Relaxed structures: In0.3125Ga0.6875As/In0.4375Ga0.5625As on In0.375Ga0.625As(001)

Each layer is strained to the substrate's lattice, and an alloy is one quasirandom cell.

A superlattice of the two layers (As48Ga29In19), relaxed in r2SCAN:
96
Lattice="8.2222 0 0 0 8.2222 0 0 0 34.9051" pbc="T T T"
In 0.018 4.148 0.728
In 0.018 8.182 0.722
Ga 4.102 4.154 0.783
In 4.094 8.19 0.783
As 6.09 4.222 2.206
As 2.136 4.111 2.289
As 6.185 8.117 2.294
As 2.04 0.005 2.377
Ga 2.068 2.072 3.727
In 6.161 2.078 3.696
Ga 6.159 6.15 3.698
Ga 2.066 6.152 3.71
As 8.208 6.147 5.076
As 4.128 6.164 5.089
As 0.087 2.064 5.18
As 4.029 2.054 5.194
Ga 0 4.138 6.503
Ga 4.113 4.141 6.502
Ga 0.001 8.185 6.505
Ga 4.113 8.187 6.506
As 2.056 4.209 7.834
As 6.155 0 7.914
As 6.168 4.109 7.889
As 2.067 8.12 7.859
In 2.073 2.069 9.312
Ga 6.155 2.073 9.308
Ga 2.068 6.148 9.29
Ga 6.158 6.149 9.294
As 0.015 6.162 10.63
As 8.127 2.054 10.746
As 4.099 6.079 10.688
As 4.209 2.154 10.805
Ga 4.116 4.155 12.23
In 4.11 8.191 12.227
In 0.011 4.147 12.279
In 0.012 8.181 12.275
As 6.052 4.223 13.714
As 2.182 4.112 13.774
As 6.147 8.119 13.804
As 2.089 0.006 13.863
Ga 2.127 2.075 15.214
In 6.111 2.081 15.208
Ga 2.117 6.153 15.198
Ga 6.108 6.151 15.205
As 8.215 6.141 16.463
As 0.103 2.075 16.573
As 4.122 6.169 16.678
As 4.022 2.05 16.786
Ga 4.105 4.142 18.106
In 8.216 4.146 18.119
Ga 4.105 8.186 18.136
In 8.217 8.183 18.079
As 6.081 0.002 19.61
As 6.052 4.107 19.592
As 2.158 4.214 19.56
As 2.131 8.118 19.578
In 2.097 2.067 21.029
Ga 6.107 2.069 20.997
Ga 2.105 6.153 21.017
Ga 6.114 6.152 20.979
As 8.21 6.084 22.305
As 8.1 2.15 22.415
As 4.123 6.166 22.437
As 4.221 2.049 22.547
Ga 8.173 4.154 23.83
Ga 4.143 4.143 23.852
Ga 4.155 8.184 23.859
In 8.181 8.192 23.854
As 2.164 0.002 25.248
As 2.055 4.113 25.156
As 6.149 4.217 25.282
As 6.057 8.121 25.372
In 2.124 2.081 26.802
In 6.111 2.079 26.806
In 2.113 6.144 26.798
Ga 6.11 6.148 26.799
As 8.115 6.173 28.171
As 0.005 2.045 28.29
As 4.221 6.145 28.375
As 4.121 2.068 28.495
Ga 4.157 4.143 29.823
In 8.179 4.147 29.79
Ga 4.155 8.183 29.807
In 8.18 8.181 29.823
As 2.146 4.216 31.197
As 2.168 8.116 31.227
As 6.076 4.111 31.344
As 6.051 8.221 31.371
In 2.108 2.072 32.681
Ga 6.1 2.072 32.743
Ga 2.114 6.148 32.669
Ga 6.109 6.15 32.731
As 0.027 6.165 33.976
As 8.137 2.052 34.09
As 4.081 6.076 34.153
As 4.183 2.156 34.267
